Relaxed structures: Pmc21 AlInN2(100) [wurtzite (11-20)] on Fm-3m CdF2(110)

2 cells of AlInN2(100) on 3 of CdF2(110), with [001] along [001]; the film is strained by +0.2% and −1.0% in the plane and +0.4% along its normal. The learned potential PET-MAD placed the film on the substrate, for up to three pairs of terminations. DFT then relaxed up to 6 Å on each side of the interface, with the rest of the substrate held and the rest of the film rigid, and the same atoms of each slab alone.

The interface (24 Al, 30 Cd, 60 F, 24 In and 48 N atoms), relaxed in r2SCAN+rVV10:
186
Lattice="0 5.3784 0 -11.4094 0 0 0 0 50.4" pbc="T T F"
F -11.406 1.417 6.59
F -7.603 1.417 6.59
F -3.8 1.417 6.59
F -7.609 3.964 6.584
F -3.805 3.964 6.584
F -0.002 3.964 6.584
Cd -9.507 2.69 6.781
Cd -5.704 2.69 6.781
Cd -1.9 2.69 6.781
Cd -7.607 5.378 8.431
Cd -3.804 5.378 8.431
Cd -0.001 5.378 8.431
F -9.508 1.318 8.563
F -5.705 1.318 8.563
F -1.901 1.318 8.563
F -9.51 4.059 8.566
F -5.707 4.059 8.566
F -1.903 4.059 8.566
F -7.607 1.342 10.412
F -3.804 1.342 10.412
F -0.001 1.342 10.412
Cd -9.509 2.689 10.447
Cd -5.706 2.689 10.447
Cd -1.903 2.689 10.447
F -7.608 4.034 10.411
F -3.805 4.034 10.411
F -0.002 4.034 10.411
Cd -7.606 0 12.312
Cd -3.803 0 12.312
Cd 0 0 12.312
F -9.508 1.345 12.312
F -5.705 1.345 12.312
F -1.902 1.345 12.312
F -9.508 4.034 12.312
F -5.705 4.034 12.312
F -1.902 4.034 12.312
F -7.606 1.345 14.214
F -3.803 1.345 14.214
F 0 1.345 14.214
Cd -9.508 2.689 14.214
Cd -5.705 2.689 14.214
Cd -1.902 2.689 14.214
F -7.606 4.034 14.214
F -3.803 4.034 14.214
F 0 4.034 14.214
Cd -7.606 0 16.116
Cd -3.803 0 16.116
Cd 0 0 16.116
F -9.508 1.345 16.116
F -5.705 1.345 16.116
F -1.902 1.345 16.116
F -9.508 4.034 16.116
F -5.705 4.034 16.116
F -1.902 4.034 16.116
F -7.606 1.345 18.017
F -3.803 1.345 18.017
F 0 1.345 18.017
Cd -9.508 2.689 18.017
Cd -5.705 2.689 18.017
Cd -1.902 2.689 18.017
F -7.606 4.034 18.017
F -3.803 4.034 18.017
F 0 4.034 18.017
F -5.716 4.097 19.804
Cd -11.388 0.047 19.924
F -9.531 1.345 19.911
F -1.839 1.337 19.865
F -9.556 4.039 19.934
F -1.836 4.061 19.924
Cd -3.86 5.327 19.94
F -5.731 1.392 20.023
Cd -7.566 5.334 19.95
Cd -2.072 2.686 21.712
F -3.546 1.084 21.8
F -0.015 1.815 21.821
Cd -9.393 2.716 21.809
F -7.851 1.121 21.893
F -7.395 3.701 21.886
F -4.067 3.687 21.863
Cd -5.688 2.205 22.186
F -10 4.773 22.454
F -1.557 4.64 22.571
F -5.681 0.216 22.952
Cd -0.052 0.61 23.715
Cd -7.884 5.066 23.676
Cd -3.691 4.745 23.84
F -9.353 1.535 24.245
F -3.646 1.551 24.349
F -5.616 3.728 24.674
F -11.331 3.888 24.688
N -6.845 0.961 25.62
N -1.083 1.022 25.59
N -8.246 3.794 25.556
N -2.66 3.816 25.598
Al -8.377 1.964 25.734
Al -2.699 1.966 25.753
Al -6.595 4.546 25.93
Al -1.002 4.547 25.896
In -11.389 1.9 27.243
In -5.698 1.861 27.189
In -9.385 4.606 27.186
N -9.316 1.42 27.301
N -3.585 1.404 27.328
In -3.689 4.601 27.309
N -0.067 4.067 27.428
N -5.734 4.031 27.47
N -6.76 1.124 28.938
N -1.056 1.122 28.939
N -8.355 3.83 28.925
Al -8.458 1.94 28.955
Al -2.751 1.935 28.976
N -2.616 3.814 28.969
Al -6.648 4.616 29.013
Al -0.923 4.618 29.013
N -9.309 1.432 30.615
N -3.604 1.432 30.615
In -11.402 1.91 30.615
In -5.697 1.91 30.615
N -5.78 4.088 30.615
N -0.075 4.088 30.615
In -9.399 4.633 30.616
In -3.694 4.633 30.616
N -6.778 1.112 32.266
N -1.073 1.112 32.266
Al -8.466 1.946 32.266
Al -2.761 1.946 32.266
N -8.335 3.827 32.267
N -2.631 3.827 32.267
Al -6.629 4.608 32.267
Al -0.924 4.608 32.267
N -9.309 1.432 33.918
N -3.604 1.432 33.918
In -11.402 1.91 33.918
In -5.697 1.91 33.918
N -5.78 4.088 33.918
N -0.075 4.088 33.918
In -9.399 4.633 33.919
In -3.694 4.633 33.919
N -6.778 1.112 35.569
N -1.073 1.112 35.569
Al -8.466 1.946 35.569
Al -2.761 1.946 35.569
N -8.335 3.827 35.57
N -2.631 3.827 35.57
Al -6.629 4.608 35.569
Al -0.924 4.608 35.569
N -9.309 1.432 37.22
N -3.604 1.432 37.22
In -11.402 1.91 37.22
In -5.697 1.91 37.22
N -5.78 4.088 37.221
N -0.075 4.088 37.221
In -9.399 4.633 37.222
In -3.694 4.633 37.222
N -6.778 1.112 38.872
N -1.073 1.112 38.872
Al -8.466 1.946 38.872
Al -2.761 1.946 38.872
N -8.335 3.827 38.873
N -2.631 3.827 38.873
Al -6.629 4.608 38.872
Al -0.924 4.608 38.872
N -9.311 1.416 40.509
N -3.606 1.416 40.509
In -11.406 1.914 40.512
In -5.701 1.914 40.512
N -5.789 4.097 40.513
N -0.084 4.097 40.513
In -9.401 4.614 40.522
In -3.696 4.614 40.522
N -6.78 1.104 42.197
N -1.076 1.104 42.197
Al -8.474 1.912 42.181
Al -2.769 1.912 42.181
N -8.321 3.794 42.2
N -2.616 3.794 42.2
Al -6.626 4.6 42.183
Al -0.921 4.6 42.183
In -11.313 2 43.715
In -5.609 2 43.715
In -9.491 4.688 43.721
In -3.786 4.688 43.721
N -9.333 1.363 43.752
N -3.629 1.363 43.752
N -5.769 4.056 43.758
N -0.065 4.056 43.758

The strained slab of Pmc21 AlInN2(100) [wurtzite (11-20)] alone (24 Al, 24 In and 48 N atoms), relaxed in r2SCAN+rVV10:
96
Lattice="0 5.3784 0 -11.4094 0 0 0 0 32" pbc="T T F"
N -6.752 1.076 6.926
N -1.047 1.075 6.926
N -8.33 3.765 6.927
N -2.626 3.765 6.927
Al -8.245 2.014 7.238
Al -2.54 2.014 7.238
Al -6.837 4.703 7.239
Al -1.132 4.703 7.24
In -11.363 1.912 8.537
In -5.658 1.912 8.537
In -9.423 4.602 8.538
In -3.719 4.602 8.538
N -9.298 1.398 8.658
N -3.594 1.398 8.658
N -5.783 4.085 8.658
N -0.078 4.085 8.658
N -6.747 1.137 10.25
N -1.042 1.136 10.25
Al -8.443 1.95 10.295
Al -2.738 1.949 10.295
N -8.338 3.834 10.254
N -2.634 3.834 10.254
Al -6.638 4.629 10.298
Al -0.933 4.628 10.298
N -9.303 1.444 11.918
N -3.598 1.444 11.918
In -11.396 1.922 11.918
In -5.691 1.922 11.918
N -5.774 4.1 11.919
N -0.069 4.1 11.919
In -9.393 4.645 11.92
In -3.688 4.645 11.92
N -6.772 1.124 13.57
N -1.067 1.124 13.57
Al -8.46 1.958 13.57
Al -2.756 1.958 13.57
N -8.329 3.839 13.571
N -2.625 3.839 13.571
Al -6.623 4.62 13.57
Al -0.918 4.62 13.57
N -9.303 1.444 15.221
N -3.598 1.444 15.221
In -11.396 1.922 15.221
In -5.691 1.922 15.221
N -5.774 4.1 15.222
N -0.069 4.1 15.222
In -9.393 4.645 15.223
In -3.688 4.645 15.223
N -6.772 1.124 16.873
N -1.067 1.124 16.873
Al -8.46 1.958 16.873
Al -2.756 1.958 16.873
N -8.329 3.839 16.874
N -2.625 3.839 16.874
Al -6.623 4.62 16.873
Al -0.918 4.62 16.873
N -9.303 1.444 18.524
N -3.598 1.444 18.524
In -11.396 1.922 18.524
In -5.691 1.922 18.524
N -5.774 4.1 18.524
N -0.069 4.1 18.524
In -9.393 4.645 18.525
In -3.688 4.645 18.525
N -6.772 1.124 20.175
N -1.067 1.124 20.175
Al -8.46 1.958 20.176
Al -2.756 1.958 20.176
N -8.329 3.839 20.177
N -2.625 3.839 20.177
Al -6.623 4.62 20.176
Al -0.918 4.62 20.176
N -9.305 1.428 21.813
N -3.6 1.428 21.813
In -11.4 1.926 21.816
In -5.696 1.926 21.816
N -5.783 4.109 21.816
N -0.079 4.109 21.816
In -9.395 4.626 21.825
In -3.69 4.626 21.825
N -6.774 1.116 23.501
N -1.07 1.116 23.501
Al -8.468 1.924 23.484
Al -2.763 1.924 23.484
N -8.315 3.806 23.504
N -2.61 3.806 23.504
Al -6.62 4.612 23.487
Al -0.915 4.612 23.487
In -11.307 2.012 25.018
In -5.603 2.012 25.018
In -9.485 4.7 25.024
In -3.78 4.7 25.024
N -9.328 1.375 25.055
N -3.623 1.375 25.055
N -5.763 4.068 25.062
N -0.059 4.068 25.062

The interface (24 Al, 30 Cd, 60 F, 24 In and 48 N atoms), relaxed in r2SCAN+rVV10:
186
Lattice="0 5.3784 0 -11.4094 0 0 0 0 51.2" pbc="T T F"
F -11.406 1.417 6.904
F -7.603 1.417 6.904
F -3.8 1.417 6.904
F -7.609 3.964 6.897
F -3.805 3.964 6.897
F -0.002 3.964 6.897
Cd -9.507 2.69 7.095
Cd -5.704 2.69 7.095
Cd -1.9 2.69 7.095
Cd -7.607 5.378 8.745
Cd -3.804 5.378 8.745
Cd -0.001 5.378 8.745
F -9.508 1.318 8.877
F -5.705 1.318 8.877
F -1.901 1.318 8.877
F -9.51 4.059 8.88
F -5.707 4.059 8.88
F -1.903 4.059 8.88
F -7.607 1.342 10.725
F -3.804 1.342 10.725
F -0.001 1.342 10.725
F -7.608 4.034 10.725
F -3.805 4.034 10.725
F -0.002 4.034 10.725
Cd -9.509 2.689 10.761
Cd -5.706 2.689 10.761
Cd -1.903 2.689 10.761
Cd -7.606 0 12.626
Cd -3.803 0 12.626
Cd 0 0 12.626
F -9.508 1.345 12.626
F -5.705 1.345 12.626
F -1.902 1.345 12.626
F -9.508 4.034 12.626
F -5.705 4.034 12.626
F -1.902 4.034 12.626
F -7.606 1.345 14.528
F -3.803 1.345 14.528
F 0 1.345 14.528
Cd -9.508 2.689 14.528
Cd -5.705 2.689 14.528
Cd -1.902 2.689 14.528
F -7.606 4.034 14.528
F -3.803 4.034 14.528
F 0 4.034 14.528
Cd -7.606 0 16.429
Cd -3.803 0 16.429
Cd 0 0 16.429
F -9.508 1.345 16.429
F -5.705 1.345 16.429
F -1.902 1.345 16.429
F -9.508 4.034 16.429
F -5.705 4.034 16.429
F -1.902 4.034 16.429
F -7.606 1.345 18.331
F -3.803 1.345 18.331
F 0 1.345 18.331
Cd -9.508 2.689 18.331
Cd -5.705 2.689 18.331
Cd -1.902 2.689 18.331
F -7.606 4.034 18.331
F -3.803 4.034 18.331
F 0 4.034 18.331
F -9.572 1.264 20.09
F -1.818 1.352 20.102
Cd -11.345 0.011 20.244
Cd -7.721 0.063 20.214
F -1.867 4.125 20.168
F -5.743 4.168 20.199
Cd -3.762 0.001 20.348
F -5.601 1.389 20.308
F -9.618 3.923 20.407
Cd -1.66 2.708 21.854
F -7.901 1.56 22.021
Cd -6.059 2.84 21.965
F -3.762 3.464 22.028
F -7.757 4.336 22.166
F -2.669 0.754 22.343
F -11.202 1.605 22.438
F -0.197 4.332 22.361
Cd -9.56 3.104 22.736
F -5.372 1.319 23.407
F -5.822 3.987 23.842
Cd -7.356 0.333 24.002
Cd -1.251 0.25 23.977
F -9.585 5.087 24.134
F -1.654 2.689 24.182
Cd -3.905 2.901 24.261
F -7.976 2.534 24.382
F -3.406 5.107 24.599
In -6.716 3.153 26.007
In -4.713 0.408 26.109
In -10.192 0.479 26.063
N -6.756 5.278 26.13
N -0.851 5.289 26.091
N -4.674 2.525 26.244
N -10.223 2.559 26.168
In -0.771 3.165 26.153
Al -7.543 0.444 27.745
Al -1.822 0.444 27.66
N -7.691 2.315 27.704
N -2.001 2.32 27.651
Al -9.384 3.113 27.731
Al -3.695 3.124 27.728
N -9.216 4.989 27.718
N -3.511 4.998 27.671
In -4.571 0.452 29.349
In -6.599 3.128 29.346
In -0.912 3.124 29.346
N -0.995 5.311 29.337
In -10.306 0.45 29.352
N -10.227 2.626 29.398
N -4.503 2.627 29.39
N -6.666 5.308 29.374
Al -7.52 0.44 31.009
Al -1.816 0.44 31.009
N -7.67 2.322 31.009
N -1.965 2.322 31.009
Al -9.358 3.156 31.009
Al -3.653 3.156 31.009
N -9.227 5.037 31.01
N -3.522 5.037 31.01
In -10.29 0.465 32.661
In -4.585 0.465 32.661
N -10.2 2.643 32.66
N -4.495 2.643 32.66
In -6.589 3.12 32.66
In -0.884 3.12 32.66
N -6.671 5.298 32.661
N -0.967 5.298 32.661
Al -7.52 0.44 34.312
Al -1.816 0.44 34.312
N -7.67 2.322 34.312
N -1.965 2.322 34.312
Al -9.358 3.156 34.312
Al -3.653 3.156 34.312
N -9.227 5.037 34.313
N -3.522 5.037 34.313
In -10.29 0.465 35.964
In -4.585 0.465 35.964
N -10.2 2.643 35.963
N -4.495 2.643 35.963
In -6.589 3.12 35.963
In -0.884 3.12 35.963
N -6.671 5.298 35.963
N -0.967 5.298 35.963
Al -7.52 0.44 37.614
Al -1.816 0.44 37.614
N -7.67 2.322 37.614
N -1.965 2.322 37.614
Al -9.358 3.156 37.614
Al -3.653 3.156 37.614
N -9.227 5.037 37.615
N -3.522 5.037 37.615
In -10.29 0.465 39.267
In -4.585 0.465 39.267
N -10.2 2.643 39.266
N -4.495 2.643 39.266
In -6.589 3.12 39.266
In -0.884 3.12 39.266
N -6.671 5.298 39.266
N -0.967 5.298 39.266
Al -7.532 0.449 40.883
Al -1.828 0.449 40.883
N -7.643 2.337 40.932
N -1.938 2.337 40.932
Al -9.342 3.148 40.885
Al -3.637 3.148 40.885
N -9.238 5.033 40.929
N -3.533 5.033 40.929
N -10.202 2.593 42.523
N -4.497 2.593 42.523
N -6.673 5.279 42.524
N -0.968 5.279 42.524
In -10.32 0.418 42.645
In -4.616 0.418 42.645
In -6.554 3.104 42.645
In -0.849 3.104 42.645
Al -7.734 0.515 43.93
Al -2.029 0.515 43.93
Al -9.14 3.204 43.929
Al -3.436 3.204 43.929
N -7.651 2.264 44.246
N -1.946 2.264 44.246
N -9.224 4.953 44.244
N -3.52 4.953 44.244

The strained slab of Pmc21 AlInN2(100) [wurtzite (11-20)] alone (24 Al, 24 In and 48 N atoms), relaxed in r2SCAN+rVV10:
96
Lattice="0 5.3784 0 -11.4094 0 0 0 0 32" pbc="T T F"
N -10.203 2.657 6.946
N -4.499 2.657 6.946
N -6.612 5.347 6.944
N -0.907 5.347 6.944
In -10.329 0.593 6.955
In -4.624 0.593 6.955
In -6.486 3.282 6.957
In -0.781 3.282 6.957
Al -7.478 0.51 8.511
Al -1.773 0.51 8.511
N -7.645 2.389 8.493
N -1.94 2.389 8.493
Al -9.337 3.201 8.512
Al -3.632 3.201 8.512
N -9.17 5.08 8.492
N -3.465 5.08 8.492
N -6.644 0.01 10.19
N -0.94 0.01 10.19
In -10.252 0.529 10.165
In -4.547 0.529 10.165
N -10.168 2.709 10.194
N -4.464 2.709 10.194
In -6.563 3.208 10.17
In -0.859 3.208 10.17
Al -7.485 0.521 11.824
Al -1.78 0.521 11.824
N -7.634 2.403 11.824
N -1.93 2.403 11.824
Al -9.322 3.237 11.824
Al -3.618 3.237 11.824
N -9.192 5.118 11.825
N -3.487 5.118 11.825
N -6.636 0 13.476
N -0.931 0 13.476
In -10.255 0.545 13.477
In -4.55 0.545 13.477
N -10.165 2.724 13.475
N -4.46 2.724 13.475
In -6.553 3.201 13.475
In -0.849 3.201 13.475
Al -7.485 0.521 15.127
Al -1.78 0.521 15.127
N -7.634 2.403 15.127
N -1.93 2.403 15.127
Al -9.322 3.237 15.127
Al -3.618 3.237 15.127
N -9.192 5.118 15.128
N -3.487 5.118 15.128
N -6.636 0 16.779
N -0.931 0 16.779
In -10.255 0.545 16.779
In -4.55 0.545 16.779
N -10.165 2.724 16.778
N -4.46 2.724 16.778
In -6.553 3.201 16.778
In -0.849 3.201 16.778
Al -7.485 0.521 18.43
Al -1.78 0.521 18.43
N -7.634 2.403 18.43
N -1.93 2.403 18.43
Al -9.322 3.237 18.43
Al -3.618 3.237 18.43
N -9.192 5.118 18.431
N -3.487 5.118 18.431
N -6.636 0 20.081
N -0.931 0 20.081
In -10.255 0.545 20.082
In -4.55 0.545 20.082
N -10.165 2.724 20.081
N -4.46 2.724 20.081
In -6.553 3.201 20.081
In -0.849 3.201 20.081
Al -7.497 0.529 21.698
Al -1.792 0.529 21.698
N -7.607 2.418 21.748
N -1.903 2.418 21.748
Al -9.307 3.228 21.7
Al -3.602 3.228 21.7
N -9.203 5.113 21.745
N -3.498 5.113 21.745
N -10.166 2.673 23.339
N -4.462 2.673 23.339
N -6.638 5.36 23.34
N -0.933 5.36 23.34
In -10.285 0.498 23.46
In -4.58 0.498 23.46
In -6.519 3.185 23.46
In -0.814 3.185 23.46
Al -7.699 0.596 24.746
Al -1.994 0.596 24.746
Al -9.105 3.285 24.744
Al -3.401 3.285 24.744
N -7.616 2.345 25.061
N -1.911 2.345 25.061
N -9.189 5.034 25.059
N -3.484 5.034 25.059
